Relaxed surfaces of SIn2SeSb (P-3m1)

Miller indices refer to the conventional cell with roughly a = 4.0 Å, c = 21.6 Å. A slab's termination, or an adsorbate's site, needn't be the most stable one. Unless it was free, the lattice is the bulk crystal's, which may come from another functional.

A (0001) slab (4 In, 2 S, 2 Sb and 2 Se atoms), relaxed in r2SCAN+rVV10 with the first 5 atoms held:
10
Lattice="3.9826 0 0 -1.9913 3.449 0 0 0 32.6128" pbc="T T F"
Se 1.991 1.15 12.103
In 0 2.299 13.397
In 0 2.299 16.189
S 1.991 1.15 17.287
S 0 2.299 20.259
Sb 1.991 1.15 7.16
Sb 0 2.299 8.812
In 1.991 1.15 21.359
In 1.991 1.15 24.15
Se 0 2.299 25.437

A (0001) slab (4 In, 2 S, 2 Sb and 2 Se atoms), relaxed in r2SCAN+rVV10:
10
Lattice="3.9826 0 0 -1.9913 3.449 0 0 0 32.9189" pbc="T T F"
S 0 2.299 7.164
In 1.991 1.15 8.268
In 1.991 1.15 11.06
Se 0 2.299 12.354
Sb 1.991 1.15 15.634
Sb 0 2.299 17.285
Se 1.991 1.15 20.565
In 0 2.299 21.859
In 0 2.299 24.651
S 1.991 1.15 25.755
